Relaxed point defects in SrAl2S4 (Fddd)

Each is one defect in a periodic cell, named by the atoms that it adds and removes. Nearby atoms may have rearranged, and its site needn't be the most stable one. Unless it was free, the lattice is the bulk crystal's, which may come from another functional.

Sc in place of one Sr atom (Al16S32ScSr7, charge -2, atomic moments summing to 0.7 μB), relaxed in r2SCAN:
56
Lattice="-6.0877 10.275 0 -6.0877 -10.275 0 -6.0877 0 10.5216" pbc="T T T"
S -8.999 -1.537 0.009
Al -4.645 -0.216 0.048
Al -7.596 0.243 0.034
S -3.313 1.576 0.006
Al -7.48 -8.575 1.336
S -9.166 -5.224 1.682
S -12.111 -0.057 1.675
S -6.13 -0.042 1.729
S -9.139 5.155 1.663
Sr -7.572 7.734 2.541
Sr -7.648 -2.563 2.608
Sc -3.649 2.47 2.644
Sr -10.668 2.573 2.603
S -6.074 -5.119 3.491
S -6.119 5.194 3.513
S -9.107 0.021 3.555
S -3.089 -0.021 3.569
S -9.312 -6.68 5.135
Al -7.111 -6.264 5.139
Al -10.722 -4.889 5.182
S -9.272 -3.172 5.238
S -5.991 -1.969 5.19
S -12.341 -1.522 5.232
Al -10.146 -1.078 5.236
Al -13.703 0.29 5.199
S -5.906 1.561 5.224
S -9.008 3.189 5.244
Al -7.576 4.912 5.203
Al -11.181 6.238 5.218
S -8.988 6.694 5.233
Al -4.567 -0.246 5.331
Al -8.088 1.111 5.261
S -12.242 1.97 5.287
S -12.19 -5.134 6.911
S -9.148 0.009 6.948
S -15.146 0.058 6.912
S -12.214 5.128 6.887
Sr -13.741 -2.538 7.896
Sr -7.561 -2.517 7.893
Sr -10.662 2.575 7.898
Sr -10.802 -7.814 7.959
S -5.909 -0.193 8.535
S -9.197 -5.14 8.778
S -12.208 0.006 8.842
S -9.148 5.153 8.829
Al -17.309 -1.042 10.367
S -12.33 -7.135 10.474
Al -13.722 -5.419 10.509
Al -10.175 -4.028 10.49
S -12.374 -3.593 10.504
S -9.292 -1.947 10.492
S -15.122 1.967 10.519
S -12.061 3.598 10.452
Al -14.229 4.054 10.47
Al -10.67 5.358 10.519
S -12.07 7.095 10.519

Sc in place of one Sr atom (Al16S32ScSr7, atomic moments summing to 0.7 μB), relaxed in r2SCAN:
56
Lattice="-6.0877 10.275 0 -6.0877 -10.275 0 -6.0877 0 10.5216" pbc="T T T"
S -6.199 -7.111 0.01
S -9.032 1.986 0.011
S -9.157 -5.122 1.644
S -6.071 0.004 1.645
S -12.213 0.01 1.661
S -9.103 5.142 1.662
Sr -4.571 2.581 2.593
Sr -7.615 7.717 2.582
Sr -7.614 -2.558 2.655
Sr -10.659 2.578 2.654
S -6.108 -5.148 3.592
S -9.117 0.037 3.592
S -3.047 0.044 3.574
S -6.094 5.122 3.576
S -12.363 -1.52 5.232
S -8.952 6.687 5.231
S -9.279 -6.649 5.271
Al -7.074 -6.247 5.328
Al -10.685 -4.865 5.268
S -9.268 -3.129 5.28
S -5.965 -1.981 5.279
Al -10.181 -1.046 5.28
Al -4.542 -0.249 5.265
Al -13.734 0.287 5.284
Al -8.154 1.138 5.33
S -5.948 1.537 5.271
Al -7.583 4.879 5.285
Al -11.135 6.214 5.279
S -12.247 1.965 5.378
S -9.07 3.2 5.378
S -12.173 -5.12 6.963
S -15.232 0.008 6.961
S -9.247 0.084 7.011
S -12.07 5.084 7.01
Sr -10.658 -7.695 7.901
Sr -13.701 -2.558 7.874
Sr -7.613 -2.559 7.884
Sc -10.651 2.581 7.891
S -9.143 -5.117 8.778
S -6.083 -0.002 8.777
S -12.187 0.118 8.764
S -9.129 5.031 8.762
Al -10.702 -0.229 10.44
S -9.327 1.571 10.37
S -11.992 3.577 10.364
Al -10.615 5.375 10.438
Al -13.745 -5.424 10.484
Al -10.159 -4.042 10.494
S -12.361 -3.617 10.512
S -9.271 -1.954 10.475
S -15.045 -1.508 10.511
Al -17.247 -1.082 10.492
Al -13.66 0.3 10.486
Al -7.128 1.102 10.458
Al -14.191 4.047 10.457
S -12.043 7.102 10.475

Sc in place of one Sr atom (Al16S32ScSr7, charge +1), relaxed in r2SCAN:
56
Lattice="-6.0877 10.275 0 -6.0877 -10.275 0 -6.0877 0 10.5216" pbc="T T T"
S -6.185 -7.123 0.017
S -9.041 1.991 0.014
S -9.169 -5.142 1.625
S -6.051 0.001 1.623
S -9.092 5.13 1.648
S -12.21 0.003 1.651
Sr -7.608 -2.573 2.65
Sr -4.566 2.571 2.606
Sr -7.61 7.704 2.577
Sr -10.649 2.568 2.655
S -6.103 -5.18 3.611
S -9.11 0.037 3.608
S -3.023 0.049 3.6
S -6.104 5.092 3.596
S -12.358 -1.532 5.243
S -8.944 6.666 5.242
S -9.271 -6.656 5.275
Al -7.076 -6.26 5.345
Al -10.682 -4.868 5.277
S -9.268 -3.12 5.295
S -5.954 -2.015 5.295
Al -10.187 -1.042 5.291
Al -4.534 -0.273 5.281
Al -13.73 0.265 5.329
Al -8.141 1.123 5.342
S -5.945 1.514 5.273
Al -7.573 4.87 5.325
Al -11.117 6.183 5.289
S -12.233 1.957 5.515
S -9.074 3.18 5.523
S -12.158 -5.122 6.984
S -15.234 -0.02 6.987
S -9.286 0.135 7.043
S -12.017 5.009 7.04
Sr -10.653 -7.709 7.894
Sr -13.699 -2.574 7.869
Sr -7.609 -2.566 7.907
Sc -10.667 2.559 7.864
S -12.164 0.214 8.739
S -9.137 4.909 8.737
S -9.141 -5.123 8.764
S -6.076 -0.015 8.762
S -9.316 1.597 10.274
S -11.983 3.545 10.273
Al -10.686 -0.211 10.42
Al -7.106 1.094 10.439
Al -14.194 4.042 10.436
Al -10.614 5.352 10.416
Al -13.739 -5.452 10.485
Al -10.16 -4.048 10.482
S -12.367 -3.632 10.499
S -9.281 -1.949 10.462
S -15.017 -1.495 10.498
Al -17.227 -1.085 10.48
Al -13.653 0.329 10.485
S -12.019 7.092 10.46

Sc in place of one Sr atom (Al16S32ScSr7, charge +1), relaxed in HSE06:
56
Lattice="-6.0877 10.275 0 -6.0877 -10.275 0 -6.0877 0 10.5216" pbc="T T T"
Al -4.095 -4.097 0.043
S -6.269 -3.612 0.012
S -3.177 -2.015 -0.001
S -8.948 -1.532 0.013
Al -11.121 -1.045 0.042
Al -4.6 -0.275 0.021
Al -4.529 5.412 0.018
Al -7.64 -5.407 0.109
Al -7.578 0.263 0.11
Al -0.997 1.122 0.089
Al -8.132 4.015 0.092
S -6.141 -7.098 0.323
S -9.074 1.958 0.324
S -9.165 -5.101 1.745
S -6.055 -0.04 1.747
S -12.056 0.12 1.785
S -9.251 5.015 1.786
Sr -7.608 -2.571 2.646
Sc -10.646 2.562 2.621
Sr -4.565 2.568 2.624
Sr -7.609 7.707 2.603
S -5.966 -5.258 3.463
S -3.076 -0.036 3.503
S -9.254 0.13 3.463
S -6.052 5.177 3.501
S -12.234 1.962 4.923
S -9.073 3.181 4.923
Al -13.729 0.269 5.14
Al -7.577 4.874 5.137
Al -7.087 -6.257 5.156
Al -10.689 -4.859 5.228
S -9.267 -3.12 5.249
S -12.357 -1.525 5.237
Al -10.185 -1.039 5.205
Al -4.53 -0.272 5.229
Al -8.132 1.126 5.158
Al -11.122 6.182 5.206
S -8.949 6.667 5.236
S -9.282 -6.653 5.252
S -5.95 -2.012 5.252
S -5.937 1.521 5.252
S -12.22 -5.206 6.885
S -15.175 0.073 6.888
S -9.133 0.054 6.885
S -12.174 5.086 6.886
Sr -10.653 2.569 7.848
Sr -10.656 -7.704 7.922
Sr -13.697 -2.569 7.884
Sr -7.61 -2.569 7.884
S -9.13 -5.191 8.884
S -6.085 0.049 8.884
S -12.219 0.068 8.884
S -9.085 5.066 8.882
S -9.28 1.518 10.518
S -12.024 3.618 10.517
S -12.041 7.15 10.519

Sc in place of one Sr atom (Al16S32ScSr7, atomic moments summing to 0.8 μB), relaxed in HSE06:
56
Lattice="-6.0877 10.275 0 -6.0877 -10.275 0 -6.0877 0 10.5216" pbc="T T T"
Al -7.642 -5.429 0.047
Al -4.083 -4.094 0.029
S -6.268 -3.625 0.003
S -8.958 -1.541 0.002
Al -11.143 -1.075 0.026
Al -4.605 -0.274 -0.001
Al -7.587 0.265 0.046
Al -0.998 1.11 0.054
S -9.075 1.941 0.149
Al -8.143 4.001 0.054
S -6.154 -7.104 0.151
S -9.158 -5.133 1.705
S -6.075 -0.03 1.708
S -12.116 0.051 1.745
S -9.204 5.051 1.749
Sr -7.617 -2.579 2.65
Sc -10.656 2.558 2.618
Sr -4.57 2.558 2.621
Sr -7.617 7.696 2.593
S -6.026 -5.208 3.496
S -3.069 -0.025 3.533
S -9.202 0.065 3.492
S -6.072 5.148 3.532
S -12.246 1.948 5.089
S -9.071 3.177 5.091
Al -7.088 -6.266 5.186
Al -10.693 -4.885 5.243
S -12.356 -1.53 5.239
Al -10.172 -1.063 5.211
Al -4.536 -0.271 5.243
Al -13.731 0.273 5.194
Al -8.143 1.116 5.188
Al -7.587 4.854 5.193
Al -11.144 6.193 5.215
S -8.96 6.659 5.237
S -9.288 -6.672 5.258
S -9.274 -3.152 5.257
S -5.962 -1.998 5.259
S -5.941 1.518 5.258
S -12.207 -5.184 6.915
S -15.2 0.036 6.915
S -9.136 0.015 6.91
S -12.182 5.108 6.909
Sr -10.661 2.557 7.82
Sr -10.661 -7.714 7.941
Sr -13.706 -2.58 7.88
Sr -7.616 -2.578 7.882
S -12.205 0.024 8.848
S -9.11 5.08 8.848
S -9.134 -5.173 8.852
S -6.092 0.009 8.853
S -9.269 -2.005 10.507
S -9.288 1.514 10.505
S -12.027 3.6 10.504
Al -10.625 5.391 10.517
S -12.054 7.117 10.506

Sc in place of one Sr atom (Al16S32ScSr7, charge -1), relaxed in HSE06:
56
Lattice="-6.0877 10.275 0 -6.0877 -10.275 0 -6.0877 0 10.5216" pbc="T T T"
Al -7.717 -5.44 0.023
Al -4.126 -4.058 0.033
S -3.19 -2.003 0.005
S -8.975 -1.535 0.005
Al -11.175 -1.094 0.015
Al -4.604 -0.271 0.012
Al -7.592 0.276 0.004
Al -0.987 1.097 0.043
S -9.078 1.918 0.004
Al -8.193 3.957 0.037
S -6.31 -3.633 0.057
S -9.286 -5.093 1.631
S -12.19 -0.049 1.709
S -6.092 0.005 1.692
S -9.198 5.111 1.778
Sr -4.542 2.576 2.634
Sr -7.575 7.732 2.634
Sr -7.635 -2.552 2.672
S -6.705 -5.344 3.313
S -9.111 0.002 3.54
S -2.992 0.016 3.528
Sc -10.718 3.689 3.458
S -6.045 5.152 3.611
S -5.779 -2.191 5.11
Al -10.862 5.924 5.09
Al -10.094 -1.068 5.243
Al -4.475 -0.38 5.208
Al -13.667 0.293 5.205
Al -8.072 1.052 5.213
S -12.244 2.057 5.241
Al -7.224 -6.192 5.301
Al -10.671 -4.878 5.323
S -9.232 -3.174 5.303
S -12.274 -1.482 5.261
S -5.88 1.417 5.262
S -8.902 3.196 5.274
Al -7.508 4.978 5.33
S -9.374 -6.725 5.383
S -8.77 6.81 5.419
S -15.159 0.011 6.895
S -12.176 5.149 6.919
S -12.127 -5.142 7.031
S -9.096 0.02 6.954
Sr -7.533 -2.588 7.82
Sr -13.645 -2.537 7.946
Sr -10.675 2.588 7.877
Sr -10.678 -7.755 7.966
S -12.172 0.013 8.838
S -6.087 -0.011 8.821
S -9.154 5.117 8.797
S -9.152 -5.139 8.889
Al -10.7 5.395 10.435
S -12.321 -7.093 10.501
S -9.292 1.508 10.512
S -12.076 3.591 10.52
S -12.116 7.108 10.455

Sc in place of one Sr atom (Al16S32ScSr7, charge -2, atomic moments summing to 0.6 μB), loosely relaxed in HSE06:
56
Lattice="-6.0877 10.275 0 -6.0877 -10.275 0 -6.0877 0 10.5216" pbc="T T T"
S -3.204 -1.983 0.014
S -8.976 -1.527 0.019
Al -11.182 -1.094 0.013
Al -4.608 -0.248 0.015
Al -7.598 0.287 -0.001
Al -0.99 1.105 0.038
Al -8.198 3.982 0.027
Al -7.725 -5.429 0.063
Al -4.113 -4.058 0.06
S -6.305 -3.628 0.067
S -9.344 -5.06 1.611
S -12.21 -0.059 1.705
S -6.099 0.025 1.691
S -9.167 5.118 1.769
Sr -7.605 -2.571 2.704
Sr -4.508 2.599 2.659
Sr -7.607 7.701 2.655
S -6.795 -5.373 3.22
S -9.087 0.009 3.545
S -2.997 0.002 3.545
Sc -10.77 3.648 3.471
S -6.039 5.147 3.629
S -5.785 -2.178 5.147
Al -10.848 5.875 5.077
Al -10.09 -1.053 5.24
Al -4.484 -0.385 5.226
Al -13.669 0.286 5.225
Al -8.06 1.069 5.224
Al -7.119 -6.171 5.255
Al -10.643 -4.897 5.331
S -9.24 -3.16 5.302
S -12.265 -1.487 5.263
S -5.864 1.43 5.266
S -12.254 2.033 5.258
S -8.882 3.197 5.307
S -9.321 -6.713 5.393
Al -7.506 4.989 5.353
S -8.744 6.829 5.471
S -15.164 -0.005 6.912
S -12.104 -5.143 7.042
S -9.101 0.033 6.959
S -12.235 5.187 6.973
Sr -7.543 -2.587 7.805
Sr -10.703 2.638 7.828
Sr -10.659 -7.74 7.944
Sr -13.627 -2.546 7.962
S -12.174 0.018 8.838
S -6.084 -0.001 8.821
S -9.14 5.121 8.804
S -9.175 -5.119 8.883
Al -10.727 5.397 10.398
S -12.134 7.119 10.44
S -12.334 -7.088 10.481
S -9.293 1.525 10.512
S -15.164 1.93 10.493
S -12.082 3.585 10.499

Sc in place of one Sr atom (Al16S32ScSr7, charge -3), loosely relaxed in HSE06:
56
Lattice="-6.0877 10.275 0 -6.0877 -10.275 0 -6.0877 0 10.5216" pbc="T T T"
Al -11.182 -1.118 0.029
Al -7.584 0.253 0.034
S -3.189 1.445 0.003
S -6.079 7.104 0.019
Al -4.102 -4.107 0.134
S -3.218 -2.031 0.088
S -8.959 -1.553 0.057
Al -4.603 -0.273 0.073
S -5.95 3.62 0.117
Al -8.17 3.955 0.128
Al -4.6 5.465 0.067
Al -6.947 -8.91 0.228
S -6.288 -3.779 0.248
Al -7.621 -5.673 0.308
S -12.116 -0.084 1.743
S -6.097 0.023 1.737
S -9.303 -4.862 1.811
S -9.256 5.023 1.863
S -7.052 -7.205 2.011
Sr -4.2 2.664 2.612
Sr -7.609 -2.51 2.716
Sr -7.575 7.748 2.666
Sc -11.181 3.715 3.471
S -9.073 0.041 3.56
S -2.957 0.029 3.577
S -6.075 5.187 3.584
Al -10.993 6.055 5.052
Al -7.142 -5.937 5.154
S -5.849 -2.043 5.161
Al -4.476 -0.292 5.237
Al -13.613 0.337 5.249
Al -8.075 1.159 5.222
S -5.863 1.52 5.22
S -8.975 3.276 5.222
S -9.308 -6.593 5.346
Al -10.672 -4.803 5.257
S -9.197 -3.116 5.324
S -12.244 -1.461 5.305
Al -10.066 -1.008 5.264
Al -7.535 5.024 5.306
S -12.262 2.12 5.396
S -8.832 6.834 5.431
S -15.131 -0.009 6.913
S -12.106 -5.025 6.964
S -9.063 0.085 6.966
S -12.121 5.249 6.989
Sr -10.507 -7.786 7.838
Sr -7.478 -2.525 7.904
Sr -13.68 -2.615 8.035
Sr -10.574 2.704 7.959
S -12.159 -0.034 8.879
S -6.032 -0.04 8.874
S -9.106 -5.126 8.963
S -9.145 5.177 9.022
S -12.722 -7.15 9.401
S -15.131 1.914 10.474

Lu in place of one Sr atom (Al16LuS32Sr7, charge -1), relaxed in r2SCAN:
56
Lattice="-6.0877 10.275 0 -6.0877 -10.275 0 -6.0877 0 10.5216" pbc="T T T"
S -6.212 -7.12 0.018
S -8.965 -1.531 0.029
Al -11.17 -1.091 0.001
Al -7.619 0.294 0.012
Al -4.004 -4.125 0.092
S -9.127 -5.118 1.675
S -12.201 0.02 1.688
S -6.074 -0.014 1.667
S -9.33 5.331 1.94
Sr -4.587 2.59 2.618
Sr -10.557 2.729 2.592
Sr -7.692 7.661 2.577
Sr -7.578 -2.594 2.655
S -9.129 0.042 3.598
S -3.053 0.059 3.61
S -6.106 5.117 3.602
S -6.214 -5.198 3.707
S -9.331 -6.669 5.313
Al -10.71 -4.867 5.301
S -9.284 -3.136 5.266
S -5.976 -1.987 5.274
S -12.374 -1.526 5.257
Al -10.191 -1.054 5.277
Al -4.561 -0.253 5.286
Al -13.749 0.269 5.334
Al -8.192 1.138 5.344
S -5.98 1.524 5.293
Al -7.605 4.883 5.299
Al -11.124 6.217 5.259
S -8.952 6.704 5.321
S -12.252 1.951 5.429
S -9.094 3.206 5.433
Al -7.135 -6.281 5.48
S -12.201 -5.127 6.983
S -15.26 -0.021 6.991
S -9.284 0.077 7.02
S -12.05 5.137 7.057
Sr -10.693 -7.703 7.927
Sr -13.699 -2.583 7.918
Sr -7.673 -2.583 7.921
Lu -11.104 2.621 8.005
S -9.176 -5.1 8.782
S -6.098 -0.02 8.8
S -12.191 0.113 8.814
S -9.115 5.048 8.784
Al -13.76 3.426 9.113
S -9.324 1.554 10.39
Al -13.72 -5.399 10.502
S -12.33 -3.617 10.497
S -9.265 -1.967 10.456
Al -10.682 -0.256 10.484
Al -7.127 1.085 10.49
S -15.045 2.043 10.503
S -11.903 3.596 10.493
Al -10.581 5.4 10.472
S -12.039 7.1 10.495

Lu in place of one Sr atom (Al16LuS32Sr7, charge -3), loosely relaxed in r2SCAN:
56
Lattice="-6.0877 10.275 0 -6.0877 -10.275 0 -6.0877 0 10.5216" pbc="T T T"
Al -7.519 -5.494 0.005
S -8.938 1.873 0.007
S -5.836 3.609 0.044
Al -8.043 3.986 0.018
Al -4.46 5.424 0.028
Al -1.099 0.715 0.133
S -5.853 7.159 0.105
Al -10.978 -0.951 0.214
S -9.027 -5.171 1.688
S -6.074 -0.063 1.674
S -9.07 5.067 1.694
Lu -11.112 1.452 1.816
Sr -7.592 7.67 2.535
Sr -7.565 -2.624 2.595
Sr -4.191 2.472 2.65
S -7.066 -8.195 3.324
S -9.203 0.129 3.429
S -6 -5.066 3.536
S -3.219 -0.282 3.469
S -6.105 5.112 3.521
Al -6.975 -6.491 5.05
S -12.36 -1.346 5.006
Al -13.734 0.516 5.008
Al -10.175 -1.027 5.142
Al -10.707 -4.855 5.189
S -9.314 -3.106 5.162
S -6.088 -1.976 5.238
Al -4.613 -0.338 5.201
Al -8.146 1.183 5.182
S -5.934 1.525 5.164
Al -7.59 4.88 5.225
Al -11.164 6.26 5.247
S -8.942 6.695 5.2
S -9.302 -6.568 5.27
S -9.052 3.212 5.305
S -12.753 2.026 6.407
S -15.261 -0.073 6.786
S -9.107 -0.015 6.847
S -12.171 -5.111 6.907
S -12.084 5.194 6.934
Sr -13.659 -2.535 7.745
Sr -10.568 -7.841 7.836
Sr -7.473 -2.617 7.888
Sr -10.515 2.641 7.94
S -9.05 -5.222 8.806
S -12.088 -0.137 8.8
S -6.031 -0.125 8.802
S -9.036 5.138 8.863
S -14.897 -1.701 10.337
S -12.261 -7.278 10.375
S -9.327 1.462 10.425
Al -10.055 -4.143 10.513
S -12.238 -3.697 10.486
S -9.195 -2.033 10.458
Al -10.667 -0.335 10.519
Al -13.599 0.106 10.456

Lu in place of one Sr atom (Al16LuS32Sr7, charge -2, atomic moments summing to 0.5 μB), loosely relaxed in r2SCAN:
56
Lattice="-6.0877 10.275 0 -6.0877 -10.275 0 -6.0877 0 10.5216" pbc="T T T"
S -6.173 -7.11 0.016
Al -7.603 -5.398 0.002
S -8.948 -1.506 0.024
Al -4.015 -4.092 0.111
S -9.143 -5.12 1.648
S -6.084 -0.004 1.645
S -12.197 0.028 1.682
S -9.451 5.371 2.007
Sr -4.639 2.606 2.56
Sr -7.723 7.663 2.587
Sr -7.552 -2.666 2.699
Sr -10.712 2.8 2.709
S -9.159 0.047 3.591
S -3.052 0.061 3.601
S -6.177 5.126 3.561
S -6.4 -5.288 3.971
S -9.429 -6.699 5.135
Al -10.735 -4.893 5.235
S -12.384 -1.546 5.237
S -9.307 -3.15 5.256
S -5.979 -1.99 5.278
Al -10.201 -1.068 5.27
Al -4.563 -0.256 5.272
Al -13.732 0.271 5.329
Al -8.197 1.118 5.333
S -5.998 1.508 5.266
Al -7.633 4.904 5.293
Al -11.174 6.173 5.303
S -8.988 6.706 5.316
S -9.093 3.196 5.449
S -12.232 1.926 5.461
Al -13.403 3.812 6.078
S -12.207 -5.1 6.949
S -15.258 -0.021 6.974
S -9.259 0.046 7.015
S -11.862 5.197 7.218
Sr -10.629 -7.633 7.834
Sr -13.698 -2.579 7.906
Sr -7.632 -2.609 7.931
Lu -10.811 2.632 7.999
S -9.186 -5.033 8.806
S -6.07 -0.003 8.791
S -12.139 0.081 8.781
Al -13.712 3.432 8.813
S -9.038 5.039 8.784
S -14.965 2.087 10.317
S -9.299 1.555 10.396
S -11.921 3.603 10.373
Al -10.58 5.383 10.413
S -12.339 -3.591 10.506
S -9.241 -1.944 10.481
Al -17.239 -1.077 10.518
Al -10.675 -0.253 10.48
Al -13.679 0.317 10.464
Al -7.095 1.102 10.476
S -12.015 7.111 10.517

Lu in place of one Sr atom (Al16LuS32Sr7, atomic moments summing to 0.5 μB), relaxed in r2SCAN:
56
Lattice="-6.0877 10.275 0 -6.0877 -10.275 0 -6.0877 0 10.5216" pbc="T T T"
S -6.192 -7.12 0.01
S -9.023 1.981 0.011
S -9.141 -5.128 1.653
S -12.213 0.005 1.657
S -6.074 -0.007 1.654
S -9.092 5.134 1.656
Sr -10.651 2.569 2.645
Sr -4.564 2.57 2.606
Sr -7.608 7.706 2.583
Sr -7.607 -2.568 2.66
S -6.103 -5.161 3.604
S -9.113 0.022 3.604
S -3.043 0.031 3.579
S -6.085 5.107 3.58
S -12.36 -1.54 5.233
S -8.944 6.677 5.232
S -9.269 -6.665 5.279
Al -7.062 -6.269 5.342
Al -10.678 -4.881 5.272
S -9.257 -3.149 5.28
S -5.959 -1.989 5.28
Al -10.178 -1.07 5.284
Al -4.538 -0.257 5.272
Al -13.726 0.268 5.286
Al -8.154 1.131 5.342
S -5.947 1.528 5.279
Al -7.579 4.869 5.286
Al -11.126 6.206 5.283
S -12.228 1.943 5.358
S -9.075 3.193 5.359
S -12.171 -5.134 6.964
S -15.222 -0.004 6.965
S -9.258 0.08 7.017
S -12.048 5.058 7.018
Sr -10.65 -7.705 7.903
Sr -13.696 -2.569 7.876
Sr -7.607 -2.567 7.885
Lu -10.654 2.568 7.899
S -9.134 -5.124 8.773
S -6.081 -0.01 8.773
S -12.169 0.118 8.772
S -9.133 5.022 8.771
Al -7.126 1.099 10.449
S -9.331 1.558 10.39
S -11.975 3.579 10.389
Al -14.18 4.039 10.448
Al -13.736 -5.435 10.488
Al -10.152 -4.053 10.491
S -12.355 -3.624 10.51
S -9.263 -1.966 10.479
S -15.039 -1.513 10.51
Al -17.242 -1.085 10.491
Al -10.697 -0.246 10.458
Al -13.655 0.295 10.489
Al -10.606 5.382 10.457
S -12.041 7.101 10.48

Lu in place of one Sr atom (Al16LuS32Sr7, charge +1), relaxed in r2SCAN:
56
Lattice="-6.0877 10.275 0 -6.0877 -10.275 0 -6.0877 0 10.5216" pbc="T T T"
S -6.188 -7.12 0.017
S -9.037 1.987 0.014
S -9.163 -5.14 1.638
S -6.056 0.001 1.637
S -12.205 0.001 1.661
S -9.099 5.134 1.658
Sr -7.607 -2.571 2.648
Sr -4.567 2.57 2.609
Sr -7.61 7.705 2.583
Sr -10.649 2.568 2.65
S -6.103 -5.174 3.6
S -9.111 0.032 3.598
S -3.027 0.041 3.588
S -6.101 5.099 3.586
S -12.355 -1.535 5.242
S -8.95 6.668 5.242
S -9.279 -6.658 5.272
Al -7.087 -6.251 5.327
Al -10.685 -4.867 5.271
S -9.261 -3.13 5.287
S -5.959 -2.006 5.288
Al -10.181 -1.055 5.279
Al -4.531 -0.274 5.273
Al -13.733 0.258 5.312
Al -8.129 1.112 5.324
S -5.936 1.516 5.272
Al -7.571 4.877 5.31
Al -11.125 6.195 5.279
S -12.249 1.959 5.474
S -9.057 3.177 5.483
S -12.161 -5.125 6.976
S -15.231 -0.015 6.978
S -9.254 0.105 7.026
S -12.048 5.037 7.025
Sr -10.653 -7.708 7.901
Sr -13.697 -2.572 7.868
Sr -7.609 -2.567 7.903
Lu -10.662 2.563 7.864
S -9.141 -5.123 8.771
S -6.075 -0.014 8.769
S -12.17 0.181 8.755
S -9.132 4.944 8.753
S -9.31 1.58 10.31
S -11.99 3.56 10.31
Al -10.689 -0.227 10.44
Al -10.613 5.366 10.437
Al -13.734 -5.441 10.498
Al -10.161 -4.048 10.488
S -12.365 -3.624 10.502
S -9.274 -1.954 10.469
S -15.022 -1.504 10.501
Al -17.227 -1.085 10.486
Al -13.657 0.316 10.497
Al -7.099 1.092 10.451
Al -14.201 4.045 10.45
S -12.027 7.096 10.467

Lu in place of one Sr atom (Al16LuS32Sr7, charge +1), relaxed in HSE06:
56
Lattice="-6.0877 10.275 0 -6.0877 -10.275 0 -6.0877 0 10.5216" pbc="T T T"
S -6.174 -7.124 0.017
S -9.03 1.983 0.016
S -9.163 -5.135 1.628
S -6.053 0.007 1.63
S -12.207 0.008 1.655
S -9.098 5.135 1.657
Sr -10.653 2.571 2.643
Sr -4.56 2.569 2.61
Sr -7.604 7.707 2.577
Sr -7.608 -2.566 2.652
S -6.1 -5.18 3.603
S -9.116 0.045 3.606
S -3.024 0.039 3.592
S -6.104 5.094 3.595
S -12.359 -1.524 5.24
S -8.946 6.664 5.237
S -9.283 -6.656 5.272
Al -7.091 -6.254 5.325
Al -10.686 -4.863 5.276
S -9.26 -3.131 5.285
S -5.952 -2.011 5.285
Al -10.184 -1.058 5.275
Al -4.533 -0.272 5.272
Al -13.737 0.266 5.319
Al -8.127 1.115 5.33
S -5.935 1.521 5.271
Al -7.57 4.871 5.319
Al -11.121 6.189 5.277
S -12.24 1.958 5.488
S -9.063 3.178 5.477
S -12.16 -5.122 6.981
S -15.237 -0.014 6.979
S -9.267 0.104 7.018
S -12.043 5.025 7.019
Sr -10.652 -7.703 7.901
Sr -13.696 -2.567 7.866
Sr -7.607 -2.568 7.902
Lu -10.642 2.569 7.874
S -9.144 -5.117 8.771
S -6.071 -0.014 8.776
S -12.168 0.195 8.752
S -9.132 4.957 8.753
S -9.314 1.578 10.317
S -11.995 3.558 10.31
Al -10.689 -0.23 10.434
Al -7.103 1.095 10.449
Al -14.205 4.047 10.447
Al -10.616 5.367 10.432
Al -13.737 -5.463 10.492
Al -10.167 -4.052 10.489
S -12.374 -3.641 10.504
S -9.276 -1.959 10.468
S -15.025 -1.507 10.503
Al -17.229 -1.089 10.49
Al -13.656 0.311 10.491
S -12.031 7.092 10.465

Lu in place of one Sr atom (Al16LuS32Sr7, atomic moments summing to 0.4 μB), relaxed in HSE06:
56
Lattice="-6.0877 10.275 0 -6.0877 -10.275 0 -6.0877 0 10.5216" pbc="T T T"
S -6.196 -7.118 0.009
S -9.021 1.985 0.009
S -9.144 -5.135 1.655
S -12.216 0.011 1.652
S -6.077 -0.006 1.656
S -9.091 5.126 1.653
Sr -10.652 2.567 2.647
Sr -4.565 2.567 2.606
Sr -7.609 7.705 2.579
Sr -7.609 -2.57 2.657
S -6.102 -5.163 3.607
S -9.11 0.025 3.606
S -3.041 0.028 3.583
S -6.085 5.109 3.584
S -12.36 -1.535 5.231
S -8.944 6.671 5.229
S -9.268 -6.667 5.281
Al -7.061 -6.277 5.34
Al -10.679 -4.882 5.275
S -9.265 -3.145 5.278
S -5.951 -1.992 5.277
Al -10.18 -1.062 5.284
Al -4.537 -0.255 5.273
Al -13.726 0.274 5.287
Al -8.155 1.14 5.34
S -5.948 1.529 5.281
Al -7.578 4.863 5.286
Al -11.124 6.2 5.285
S -12.219 1.937 5.358
S -9.085 3.201 5.359
S -12.172 -5.14 6.964
S -15.221 0.001 6.964
S -9.261 0.091 7.016
S -12.045 5.047 7.016
Sr -10.652 -7.707 7.903
Sr -13.697 -2.57 7.875
Sr -7.609 -2.57 7.886
Lu -10.657 2.567 7.895
S -9.134 -5.129 8.774
S -6.081 -0.012 8.774
S -12.165 0.126 8.778
S -9.139 5.009 8.777
Al -7.129 1.099 10.444
S -9.331 1.564 10.378
S -11.97 3.576 10.379
Al -14.172 4.041 10.446
Al -13.74 -5.435 10.492
Al -10.145 -4.053 10.491
S -12.348 -3.632 10.509
S -9.261 -1.963 10.482
S -15.04 -1.504 10.509
Al -17.243 -1.084 10.493
Al -10.696 -0.246 10.465
Al -13.652 0.302 10.491
Al -10.608 5.387 10.462
S -12.044 7.103 10.483
